Relaxed point defects in Lu4Al2O9 (P21/c)

Each is one defect in a periodic cell, named by the atoms that it adds and removes. Nearby atoms may have rearranged, and its site needn't be the most stable one. Unless it was free, the lattice is the bulk crystal's, which may come from another functional.

Lu in place of one O atom (Al16Lu33O71, charge -1), loosely relaxed in r2SCAN:
120
Lattice="-3.771 0 -10.4971 7.1852 -10.2669 0.005 -7.1852 -10.2669 -0.005" pbc="T T T"
O -4.398 -2.659 -10.203
Lu -4.954 -15.202 -10.132
O -8.444 -12.889 -10.061
O -1.123 -13.03 -10.003
Lu 0.776 -11.621 -9.86
Lu -6.482 -11.599 -9.773
Lu -2.83 -11.6 -9.768
Lu -2.87 -1.193 -9.477
O -4.645 -10.328 -9.373
O -8.403 -7.448 -9.423
O -1.026 -10.37 -9.304
O -8.14 -10.265 -9.299
O 2.472 -10.155 -9.258
Al -6.71 -6.92 -9.32
O -1.102 -7.61 -9.174
Al -2.728 -6.97 -9.144
Al 0.533 -6.925 -9.143
Al -2.788 -17.05 -9.015
O -2.787 -5.251 -9.042
O -5.959 -13.557 -8.84
O -6.503 -5.288 -8.733
O -3.017 -15.351 -8.642
Lu -4.555 -4.124 -8.414
Lu -0.943 -4.092 -8.402
Lu -1.061 -14.16 -8.138
O 0.961 -12.903 -8.023
O -2.885 -12.743 -7.887
O -6.244 -7.861 -7.913
O 0.983 -7.953 -7.775
O -3.004 -2.759 -7.82
O -3.041 -18.037 -7.583
O -3.179 -7.739 -7.637
Lu -4.484 -14.066 -7.487
Lu -8.186 -9.074 -7.472
Lu -0.989 -9.134 -7.446
Lu -4.685 -9.356 -7.253
Lu 2.531 -9.307 -7.194
O 4.485 -10.483 -6.998
O 0.676 -10.364 -6.694
O -6.591 -10.313 -6.697
O -0.678 -2.483 -6.691
O -2.704 -10.236 -6.565
Al 0.603 -12.067 -6.526
O -1.079 -5.224 -6.456
Al -2.343 -1.85 -6.486
O -1.121 -15.519 -6.385
O -4.532 -5.08 -6.373
O -1.011 -12.703 -6.288
Al -6.219 -11.987 -6.302
Al -2.696 -11.951 -6.3
Lu -6.363 -6.378 -6.178
Lu 0.8 -6.423 -6.044
Lu -2.803 -6.453 -5.852
Lu -2.796 -16.855 -5.68
O -0.842 -18.135 -5.579
O -0.807 -7.882 -5.609
O -5.028 -7.908 -5.416
O 2.394 -7.845 -5.347
O 1.396 -12.559 -5.097
O -2.762 -2.419 -4.876
O -3.044 -12.739 -4.751
O -6.258 -12.643 -4.659
Lu -0.891 -3.782 -4.665
Lu -1.103 -14.197 -4.631
Lu 2.637 -14.146 -4.424
O 0.798 -15.462 -4.162
Lu -4.723 -14.145 -4.081
O 0.636 -5.302 -4.104
O -2.697 -5.075 -4.055
Al -1.082 -18.836 -3.977
O -2.809 -15.395 -4.03
Al -1.224 -8.487 -4.035
O -2.838 -7.827 -4.046
Al -4.455 -8.461 -3.878
O -2.675 -18.105 -3.752
Al 2.88 -8.465 -3.789
O -8.21 -10.279 -3.687
O 2.808 -10.173 -3.669
O -4.533 -10.142 -3.533
O -1.001 -10.098 -3.452
Lu 0.961 -11.251 -3.295
O -0.712 -12.681 -3.127
Lu 4.473 -11.476 -2.955
Lu -2.835 -11.437 -2.95
Lu -6.324 -11.292 -2.93
O -0.711 -2.58 -2.697
O -0.286 -18.169 -2.591
O 2.317 -12.805 -2.604
O -0.752 -7.595 -2.61
O -4.676 -12.612 -2.36
O -4.705 -7.616 -2.334
O 2.365 -7.627 -2.332
Lu 0.85 -16.421 -2.157
Lu -2.73 -6.312 -2.229
Lu -3.025 -16.433 -2.072
O 2.409 -4.824 -2.064
Lu 0.683 -6.149 -2.004
O -1.04 -15.238 -1.847
Al -0.913 -13.472 -1.65
O 2.7 -15.328 -1.535
O -1.089 -5.083 -1.342
O 4.437 -12.963 -1.213
O -2.482 -12.904 -1.159
O 0.993 -10.368 -1.176
Al -1.141 -3.369 -1.219
Al 2.807 -13.641 -1.141
O -2.744 -10.25 -1.082
O 4.489 -10.19 -1.11
Al -4.117 -13.751 -1.018
O -6.27 -10.217 -0.928
Lu -0.848 -9.108 -0.92
Lu -0.903 -19.193 -0.697
Lu -4.41 -9.002 -0.62
Lu 2.676 -8.947 -0.528
O -2.482 -7.593 -0.37
O 0.086 -13.345 -0.274
O 4.606 -7.553 -0.342
O 0.575 -7.624 -0.189
O -3.315 -15.225 -0.113
O 0.086 -17.194 -0.02

Lu in place of one O atom (Al16Lu33O71, charge -3, atomic moments summing to 1.1 μB), loosely relaxed in r2SCAN:
120
Lattice="-3.771 0 -10.4971 7.1852 -10.2669 0.005 -7.1852 -10.2669 -0.005" pbc="T T T"
O -7.199 -15.189 -10.311
O -4.452 -2.702 -10.232
Lu -5.167 -14.716 -9.954
O -1.071 -12.965 -9.981
O -8.433 -12.849 -10.027
Lu 0.752 -11.637 -9.875
Lu -2.812 -11.558 -9.745
Lu -6.59 -11.386 -9.602
Lu -2.929 -1.236 -9.584
O -4.61 -10.26 -9.422
O -1.017 -10.319 -9.31
O -8.375 -10.175 -9.313
O 2.458 -10.182 -9.268
Al -6.66 -6.892 -9.272
O -1.008 -7.482 -9.195
O -8.327 -7.413 -9.196
Al 0.71 -6.833 -9.219
Al -2.845 -17.122 -9.078
Al -2.658 -6.917 -9.134
O -2.811 -5.207 -8.975
O -2.94 -15.393 -8.828
O -6.45 -5.241 -8.78
O -5.999 -13.194 -8.501
Lu -4.575 -4.09 -8.375
Lu -0.938 -4.068 -8.307
Lu -1.083 -14.187 -8.188
O -2.975 -12.853 -8.017
O 0.953 -12.875 -8.016
O -6.145 -7.836 -7.882
O 0.987 -7.906 -7.79
O -3.097 -2.622 -7.805
O -3.065 -18.041 -7.575
O -3.088 -7.758 -7.647
Lu -0.987 -9.083 -7.466
Lu -8.197 -9.05 -7.484
Lu -4.374 -14.387 -7.407
O -6.518 -10.582 -7.27
Lu -4.628 -9.374 -7.298
Lu 2.511 -9.288 -7.196
O 4.512 -10.372 -6.768
O 0.653 -10.351 -6.662
O -2.711 -10.332 -6.721
O -0.755 -2.494 -6.624
Al -6.141 -12.217 -6.514
Al 0.499 -12.054 -6.541
O -1.062 -15.557 -6.418
O -1.126 -12.71 -6.418
Al -2.955 -12.06 -6.362
O -1.168 -5.245 -6.409
O -4.544 -5.092 -6.35
Al -2.386 -1.792 -6.446
Lu -6.345 -6.404 -6.119
Lu 0.792 -6.381 -6.065
Lu -2.821 -6.472 -5.824
Lu -2.782 -16.839 -5.702
O -0.754 -18.207 -5.57
O -0.814 -7.887 -5.591
O -4.979 -7.978 -5.44
O 2.321 -7.863 -5.366
O 1.202 -12.657 -5.089
O -2.815 -2.43 -4.861
Lu -1.077 -14.101 -4.734
O -6.229 -12.644 -4.739
Lu -0.868 -3.776 -4.683
O -2.964 -12.67 -4.649
Lu 2.606 -14.149 -4.414
O 0.8 -15.481 -4.119
Lu -4.617 -14.148 -4.148
O 0.673 -5.275 -4.072
Al -1.124 -18.838 -3.981
O -2.654 -15.41 -4.021
Al -1.194 -8.465 -4.001
O -2.817 -7.835 -4.002
O -2.729 -5.077 -4.039
O -2.737 -18.151 -3.865
Al -4.418 -8.506 -3.889
Al 2.818 -8.496 -3.832
O 2.768 -10.208 -3.715
O -8.18 -10.251 -3.593
O -4.511 -10.189 -3.584
O -1.015 -10.066 -3.366
Lu 0.926 -11.245 -3.256
O -0.753 -12.679 -3.119
Lu 4.437 -11.506 -2.951
Lu -6.286 -11.361 -2.986
Lu -2.83 -11.425 -2.855
O -0.724 -2.591 -2.716
O -0.547 -17.989 -2.588
O 2.31 -12.786 -2.638
O -0.713 -7.556 -2.594
O 2.383 -7.653 -2.355
O -4.762 -7.629 -2.405
O -4.632 -12.658 -2.316
Lu -2.834 -16.545 -2.154
Lu -2.73 -6.288 -2.218
Lu 0.833 -16.431 -2.082
Lu 0.767 -6.124 -2.018
O 2.612 -4.884 -2.046
Al -0.845 -13.513 -1.67
O -1.025 -15.274 -1.64
O 2.678 -15.318 -1.511
O -1.053 -5.098 -1.381
O 4.379 -13.015 -1.256
Al -1.195 -3.395 -1.253
O 0.991 -10.318 -1.189
Al 2.674 -13.613 -1.121
O 4.423 -10.245 -1.13
O -2.383 -12.985 -0.979
O -6.31 -10.314 -1.026
O -2.837 -10.183 -1.009
Al -4.076 -13.775 -0.949
Lu -0.874 -9.081 -0.905
Lu -0.907 -19.283 -0.771
O 0.351 -13.272 -0.478
Lu 2.686 -8.893 -0.51
Lu -4.601 -8.837 -0.543
O 4.624 -7.62 -0.397
O -2.534 -7.547 -0.36
O 0.601 -17.779 -0.184
O 0.595 -7.592 -0.162

Lu in place of one O atom (Al16Lu33O71, charge +2, atomic moments summing to 0.5 μB), loosely relaxed in r2SCAN:
120
Lattice="-3.771 0 -10.4971 7.1852 -10.2669 0.005 -7.1852 -10.2669 -0.005" pbc="T T T"
O -4.233 -2.808 -10.374
O -4.345 -12.941 -10.257
O -1.323 -12.955 -10.081
O -8.458 -13.061 -10.042
Lu -6.411 -11.592 -9.868
Lu 0.724 -11.556 -9.912
Lu -2.845 -1.269 -9.71
O 2.513 -10.244 -9.558
Lu -2.918 -11.467 -9.438
O -8.155 -10.333 -9.387
O -0.993 -10.319 -9.334
O -4.751 -10.165 -9.269
O -8.246 -7.582 -9.261
O -1.025 -7.544 -9.282
Al -6.647 -6.886 -9.327
Al 0.611 -6.886 -9.301
Al -2.664 -17.168 -9.231
Al -2.643 -6.906 -9.112
O -6.5 -15.454 -8.975
O -2.792 -15.474 -8.986
O -6.521 -5.233 -8.852
O -2.741 -5.241 -8.731
Lu -4.584 -4.094 -8.552
Lu -4.613 -14.41 -8.404
Lu -1.109 -14.239 -8.276
O 0.943 -12.963 -8.211
Lu -1.016 -3.992 -8.197
O -6.194 -12.88 -8.065
O -6.068 -7.751 -7.92
O -3.225 -2.559 -7.869
O -3.132 -12.976 -7.778
O 1.11 -7.714 -7.828
O -3.064 -17.933 -7.689
Lu 2.683 -9.226 -7.672
Lu -1.045 -9.044 -7.605
O -2.981 -7.786 -7.614
Lu -8.125 -9.09 -7.548
O 0.743 -10.45 -7.154
Lu -4.67 -9.241 -7.228
O -2.734 -10.433 -6.981
O 4.502 -10.324 -6.977
Al 0.632 -12.155 -6.735
O -6.497 -10.357 -6.732
Al -6.592 -12.074 -6.562
O -1.029 -2.495 -6.465
Al -2.619 -1.721 -6.472
O -1.083 -15.423 -6.408
O -0.968 -12.733 -6.441
Al -2.6 -12.072 -6.39
O -4.626 -4.936 -6.423
O -4.58 -15.42 -6.318
O -1.01 -5.338 -6.341
Lu -6.388 -6.304 -6.174
Lu -2.754 -16.674 -5.895
Lu 0.859 -6.468 -5.932
Lu -2.976 -6.298 -5.945
O -0.793 -18.098 -5.701
O -0.486 -8.282 -5.585
O -4.918 -7.758 -5.474
O 1.24 -12.243 -5.093
Lu 0.98 -9.913 -5.12
O -6.044 -12.705 -5.041
O -3.031 -2.251 -4.861
O -2.972 -12.677 -4.799
Lu -1.024 -14.085 -4.592
Lu -0.955 -3.831 -4.615
Lu 2.549 -14.009 -4.487
Lu -4.615 -14.197 -4.297
O -2.721 -7.756 -4.188
Al -1.214 -18.716 -4.123
O -2.855 -18.075 -4.121
O 0.78 -15.356 -4.147
O -2.69 -15.337 -4.073
O 0.734 -5.181 -4.077
O -2.825 -4.975 -4.128
Al -1.177 -8.5 -3.978
Al -4.34 -8.433 -3.98
O -4.411 -10.15 -3.803
Al 2.67 -8.29 -3.841
O -0.822 -10.206 -3.684
O -8.23 -10.09 -3.561
O 2.497 -10.093 -3.502
Lu -6.281 -11.246 -3.273
Lu 4.411 -11.414 -2.984
Lu -2.817 -11.461 -2.948
O -0.759 -2.447 -2.886
O -0.761 -12.825 -2.777
O -0.682 -17.816 -2.721
Lu 0.851 -11.43 -2.662
O 2.355 -12.882 -2.573
O -4.825 -12.688 -2.586
O -0.732 -7.664 -2.538
O -4.713 -7.633 -2.475
Lu -2.721 -6.278 -2.289
Lu -2.674 -16.57 -2.225
O 2.565 -7.564 -2.229
Lu 0.847 -16.395 -2.086
Lu 0.815 -6.181 -2.06
O -1.019 -5.018 -1.681
O 2.694 -4.968 -1.735
O -0.979 -15.328 -1.494
O 2.75 -15.377 -1.44
Al -1.088 -3.323 -1.397
Al -4.35 -13.61 -1.165
Al -1.132 -13.643 -1.249
O -2.73 -12.954 -1.188
O 4.483 -12.94 -1.201
O -6.192 -10.343 -1.214
O -2.711 -10.174 -1.184
O 4.388 -10.186 -1.181
Al 2.895 -13.688 -1.109
Lu -0.845 -19.32 -1.021
O 0.893 -10.286 -0.904
Lu -0.912 -8.948 -0.686
Lu -4.518 -8.916 -0.638
Lu 2.707 -8.93 -0.578
O 4.786 -7.554 -0.366
O -2.534 -7.485 -0.424
O 0.623 -17.842 -0.268
O 0.528 -7.421 -0.141

Lu in place of one O atom (Al16Lu33O71, charge +4, atomic moments summing to 0.4 μB), loosely relaxed in r2SCAN:
120
Lattice="-3.771 0 -10.4971 7.1852 -10.2669 0.005 -7.1852 -10.2669 -0.005" pbc="T T T"
O -4.386 -12.936 -10.263
O -4.317 -2.816 -10.318
O -8.451 -12.998 -10.082
O -1.339 -13.014 -10.04
Lu -6.465 -11.643 -9.9
Lu 0.746 -11.636 -9.86
Lu -2.906 -1.282 -9.741
Lu -2.89 -11.489 -9.595
O -4.732 -10.15 -9.409
O 2.467 -10.212 -9.442
O -8.207 -7.543 -9.381
O -0.965 -10.352 -9.336
O -8.246 -10.345 -9.332
Al -6.587 -6.873 -9.319
Al 0.537 -6.847 -9.261
Al -2.66 -17.199 -9.229
O -1.066 -7.594 -9.175
Al -2.704 -6.956 -9.189
O -6.531 -15.395 -9.097
O -2.747 -5.269 -8.796
O -6.494 -5.211 -8.832
O -2.778 -15.585 -8.61
Lu -4.594 -4.109 -8.472
Lu -4.648 -14.367 -8.444
Lu -1.018 -3.969 -8.25
Lu -1.065 -14.174 -8.184
O -6.207 -12.85 -8.06
O 0.993 -12.857 -8.047
O -3.167 -2.597 -7.915
O -3.01 -18.143 -7.789
O -3.141 -12.919 -7.832
O -6.195 -7.744 -7.794
O 1.146 -7.596 -7.789
Lu -8.127 -9.017 -7.656
O -3.219 -7.743 -7.675
Lu 2.466 -9.226 -7.558
Lu -1.062 -9.135 -7.492
Lu -4.698 -9.34 -7.443
O -2.818 -10.389 -6.928
O 4.399 -10.378 -6.822
O -6.545 -10.318 -6.788
O 0.721 -10.283 -6.78
Al -6.616 -12.034 -6.565
Al 0.61 -12.001 -6.553
O -1.033 -2.47 -6.452
Al -2.641 -1.841 -6.48
O -0.96 -15.428 -6.376
O -4.676 -15.299 -6.369
O -1.004 -12.666 -6.435
Al -2.642 -12.046 -6.409
O -0.861 -5.174 -6.382
O -4.544 -5.053 -6.354
Lu -2.858 -16.518 -6.194
Lu -6.32 -6.23 -6.121
Lu -2.658 -6.305 -6.012
Lu 0.829 -6.471 -5.853
O -0.932 -7.833 -5.776
O -1.322 -18.212 -5.58
O 2.866 -7.913 -5.326
O -6.075 -12.655 -5.029
O 1.137 -12.6 -5.009
Lu 4.428 -9.494 -4.963
O -2.977 -12.672 -4.805
O -5.87 -8.014 -4.799
O -3.071 -2.153 -4.827
Lu -0.973 -14.064 -4.597
Lu -0.849 -3.786 -4.602
Lu -4.572 -14.159 -4.39
Lu 2.581 -14.105 -4.4
O -2.944 -7.765 -4.314
Al -0.314 -18.676 -4.196
O -2.719 -15.474 -4.148
O 0.798 -15.41 -4.122
Al -1.179 -8.393 -4.086
O 0.818 -5.122 -4.054
O -2.683 -4.976 -4.125
O -8.149 -10.047 -3.829
Al -4.459 -8.478 -3.833
Al 2.169 -8.406 -3.765
O 2.747 -10.075 -3.678
O 0.533 -7.868 -3.657
O -4.476 -10.185 -3.65
O -1.103 -10.058 -3.49
Lu -6.288 -11.333 -3.191
Lu 0.835 -11.263 -3.168
Lu -2.796 -11.42 -2.967
O -0.708 -12.744 -2.819
Lu 4.337 -11.669 -2.771
O -0.82 -2.465 -2.794
O -0.811 -17.847 -2.739
O -4.902 -12.817 -2.582
O 2.361 -12.749 -2.548
O 2.853 -7.615 -2.395
O -4.665 -7.623 -2.325
Lu -2.79 -6.255 -2.266
Lu -2.643 -16.468 -2.151
Lu 0.815 -16.417 -2.093
Lu 0.892 -6.192 -2.107
O -0.948 -5.121 -1.669
O 2.648 -15.326 -1.559
O 2.695 -5.067 -1.565
O -0.916 -15.261 -1.522
Al -1.081 -13.566 -1.311
O -2.726 -12.988 -1.256
Al -1.093 -3.438 -1.335
Al -4.34 -13.656 -1.164
O -6.288 -10.319 -1.177
O 4.438 -10.26 -1.161
Al 2.784 -13.671 -1.108
O 4.448 -13.12 -1.118
O 0.97 -10.325 -1.133
O -2.796 -10.218 -1.114
Lu -0.918 -19.27 -0.909
Lu -0.902 -9.077 -0.901
Lu -4.538 -8.976 -0.63
Lu 2.728 -8.925 -0.562
O -2.342 -7.464 -0.396
O 0.545 -17.759 -0.267
O 0.657 -7.559 -0.307
O 4.72 -7.547 -0.317

Lu in place of one O atom (Al16Lu33O71, charge -2, atomic moments summing to 0.5 μB), loosely relaxed in r2SCAN:
120
Lattice="-3.771 0 -10.4971 7.1852 -10.2669 0.005 -7.1852 -10.2669 -0.005" pbc="T T T"
O -4.399 -2.659 -10.208
Lu -4.914 -15.174 -10.137
O -1.116 -13.016 -9.999
O -8.431 -12.898 -10.044
Lu 0.775 -11.622 -9.851
Lu -6.483 -11.595 -9.777
Lu -2.833 -11.606 -9.752
Lu -2.869 -1.202 -9.472
O -4.644 -10.321 -9.378
O -8.397 -7.458 -9.426
O -1.029 -10.363 -9.3
O -8.148 -10.266 -9.299
O 2.475 -10.153 -9.255
Al -6.708 -6.923 -9.317
O -1.091 -7.592 -9.179
Al 0.551 -6.906 -9.151
Al -2.716 -6.952 -9.139
Al -2.784 -17.056 -9.02
O -2.766 -5.232 -9.039
O -5.911 -13.528 -8.895
O -2.971 -15.344 -8.706
O -6.499 -5.291 -8.738
Lu -4.545 -4.126 -8.412
Lu -0.866 -4.091 -8.348
Lu -1.076 -14.164 -8.141
O 0.957 -12.905 -8.021
O -2.911 -12.786 -7.904
O -6.241 -7.863 -7.909
O 0.981 -7.94 -7.781
O -3.054 -2.72 -7.803
O -3.027 -18.044 -7.587
O -3.174 -7.741 -7.643
Lu -4.518 -14.154 -7.46
Lu -8.18 -9.081 -7.465
Lu -0.988 -9.114 -7.44
Lu -4.679 -9.368 -7.262
Lu 2.523 -9.288 -7.186
O 4.481 -10.458 -6.969
O -6.573 -10.351 -6.739
O 0.67 -10.363 -6.702
O -0.706 -2.456 -6.696
O -2.708 -10.256 -6.594
Al 0.582 -12.066 -6.53
Al -2.367 -1.832 -6.476
O -1.115 -15.528 -6.387
O -1.171 -5.244 -6.449
O -4.543 -5.084 -6.374
O -1.037 -12.7 -6.302
Al -6.204 -12.034 -6.31
Al -2.758 -11.977 -6.323
Lu -6.37 -6.382 -6.174
Lu 0.819 -6.351 -6.065
Lu -2.826 -6.472 -5.836
Lu -2.826 -16.843 -5.684
O -0.82 -18.154 -5.575
O -0.802 -7.871 -5.608
O -5.012 -7.908 -5.414
O 2.384 -7.858 -5.345
O 1.383 -12.557 -5.102
O -2.769 -2.419 -4.87
O -3.045 -12.737 -4.74
Lu -0.873 -3.786 -4.705
Lu -1.116 -14.191 -4.646
O -6.273 -12.602 -4.636
Lu 2.635 -14.145 -4.433
O 0.8 -15.463 -4.161
Lu -4.739 -14.146 -4.11
O 0.619 -5.307 -4.082
Al -1.09 -18.836 -3.976
O -2.796 -15.392 -4.013
Al -1.205 -8.477 -4.033
O -2.83 -7.843 -4.026
O -2.715 -5.077 -4.041
Al -4.45 -8.465 -3.872
O -2.68 -18.107 -3.75
Al 2.875 -8.466 -3.788
O -8.219 -10.277 -3.671
O 2.81 -10.176 -3.66
O -4.538 -10.143 -3.523
O -0.991 -10.091 -3.447
Lu 0.962 -11.251 -3.293
O -0.712 -12.677 -3.146
Lu -2.84 -11.439 -2.952
Lu 4.473 -11.488 -2.948
Lu -6.329 -11.294 -2.918
O -0.72 -2.584 -2.695
O -0.289 -18.168 -2.593
O 2.317 -12.811 -2.609
O -0.746 -7.591 -2.6
O -4.679 -12.609 -2.345
O -4.705 -7.616 -2.332
O 2.364 -7.627 -2.327
Lu 0.853 -16.424 -2.159
Lu -2.728 -6.308 -2.224
Lu -3.022 -16.43 -2.072
O 2.413 -4.822 -2.063
Lu 0.687 -6.141 -1.999
O -1.023 -15.236 -1.845
Al -0.906 -13.468 -1.671
O 2.696 -15.331 -1.519
O -1.091 -5.087 -1.325
O 4.429 -12.971 -1.208
O -2.474 -12.904 -1.17
O 0.996 -10.366 -1.174
Al -1.148 -3.373 -1.22
Al 2.791 -13.639 -1.134
O -2.742 -10.246 -1.083
O 4.486 -10.197 -1.104
Al -4.11 -13.756 -1.01
O -6.269 -10.212 -0.918
Lu -0.843 -9.105 -0.919
Lu -0.903 -19.198 -0.696
Lu -4.412 -9.002 -0.616
Lu 2.677 -8.944 -0.522
O -2.478 -7.597 -0.367
O 0.127 -13.33 -0.324
O 4.61 -7.561 -0.346
O 0.576 -7.619 -0.178
O -3.283 -15.234 -0.123
O 0.096 -17.212 -0.03

Lu in place of one O atom (Al16Lu33O71, charge -4, atomic moments summing to 0.5 μB), loosely relaxed in r2SCAN:
120
Lattice="-3.771 0 -10.4971 7.1852 -10.2669 0.005 -7.1852 -10.2669 -0.005" pbc="T T T"
O -7.103 -15.21 -10.493
O -4.46 -2.723 -10.237
Lu -5.06 -14.896 -9.995
O -1.074 -12.975 -9.953
O -8.399 -12.877 -9.999
Lu 0.756 -11.663 -9.878
Lu -2.803 -11.564 -9.761
Lu -6.577 -11.397 -9.603
Lu -2.923 -1.263 -9.588
O -4.597 -10.262 -9.411
O -1.037 -10.328 -9.309
O -8.367 -10.184 -9.305
Al -6.716 -6.894 -9.251
O 2.462 -10.222 -9.228
O -0.943 -7.503 -9.194
Al 0.88 -6.968 -9.195
Al -3.025 -17.151 -9.095
O -8.386 -7.397 -9.144
Al -2.59 -6.912 -9.133
O -2.745 -5.198 -8.965
O -3.014 -15.381 -8.826
O -5.921 -13.264 -8.677
O -6.462 -5.259 -8.724
Lu -4.549 -4.097 -8.371
Lu -0.769 -4.15 -8.324
Lu -1.105 -14.206 -8.179
O 0.933 -12.912 -8.018
O -2.977 -12.829 -7.999
O -6.155 -7.85 -7.889
O -3.215 -2.54 -7.775
O 0.964 -7.945 -7.686
O -3.062 -7.758 -7.658
O -3.055 -18.036 -7.52
Lu -0.975 -9.084 -7.452
Lu -8.224 -9.024 -7.478
Lu -4.451 -14.3 -7.404
Lu -4.632 -9.356 -7.302
O -6.51 -10.571 -7.242
Lu 2.539 -9.298 -7.184
O 4.531 -10.351 -6.72
O -2.718 -10.306 -6.681
O -0.762 -2.491 -6.674
O 0.661 -10.372 -6.647
Al 0.512 -12.077 -6.547
O -1.096 -15.544 -6.399
O -1.125 -12.707 -6.402
Al -6.172 -12.169 -6.427
Al -2.923 -12.03 -6.355
O -1.172 -5.245 -6.418
O -4.533 -5.096 -6.351
Al -2.395 -1.784 -6.446
Lu -6.359 -6.387 -6.147
Lu 0.794 -6.365 -6.067
Lu -2.819 -6.469 -5.837
Lu -2.797 -16.842 -5.662
O -0.769 -18.186 -5.564
O -0.797 -7.878 -5.582
O -4.988 -7.96 -5.454
O 2.365 -7.823 -5.337
O 1.219 -12.666 -5.094
O -2.81 -2.447 -4.864
Lu -1.1 -14.112 -4.72
O -2.991 -12.677 -4.669
O -6.274 -12.598 -4.681
Lu -0.882 -3.773 -4.701
Lu 2.614 -14.155 -4.394
O 0.784 -15.48 -4.165
Lu -4.676 -14.119 -4.125
O 0.637 -5.271 -4.061
Al -1.123 -18.879 -3.987
O -2.708 -15.373 -3.974
Al -1.196 -8.46 -4.005
O -2.817 -7.848 -4.049
O -2.719 -5.089 -4.045
Al -4.419 -8.509 -3.911
O -2.7 -18.118 -3.78
Al 2.849 -8.458 -3.801
O -8.221 -10.32 -3.721
O 2.77 -10.168 -3.689
O -4.529 -10.188 -3.595
O -1.012 -10.067 -3.398
Lu 0.928 -11.231 -3.298
O -0.749 -12.675 -3.138
Lu 4.426 -11.512 -2.939
Lu -2.823 -11.414 -2.865
Lu -6.329 -11.314 -2.945
O 2.333 -12.738 -2.672
O -0.742 -2.598 -2.693
O -0.363 -18.172 -2.62
O -0.757 -7.563 -2.575
O -4.686 -7.622 -2.42
O 2.338 -7.61 -2.352
O -4.614 -12.603 -2.298
Lu 0.845 -16.482 -2.156
Lu -2.768 -6.294 -2.225
Lu -2.97 -16.434 -2.06
Lu 0.707 -6.11 -2.007
O 2.481 -4.807 -2.037
O -0.987 -15.289 -1.685
Al -0.807 -13.518 -1.686
O 2.643 -15.283 -1.599
O -1.106 -5.11 -1.347
O 4.326 -13.03 -1.239
O 0.967 -10.326 -1.196
Al -1.247 -3.405 -1.247
Al 2.548 -13.587 -1.122
O 4.462 -10.258 -1.111
Al -4.054 -13.735 -0.955
O -2.33 -12.96 -1.003
O -6.331 -10.309 -0.989
O -2.813 -10.187 -1.009
Lu -0.877 -9.071 -0.884
Lu -0.885 -19.196 -0.659
O 0.522 -13.305 -0.618
Lu 2.694 -8.902 -0.525
Lu -4.597 -8.815 -0.527
O 4.548 -7.649 -0.492
O 0.755 -17.754 -0.289
O -2.567 -7.541 -0.338
O 0.608 -7.586 -0.146
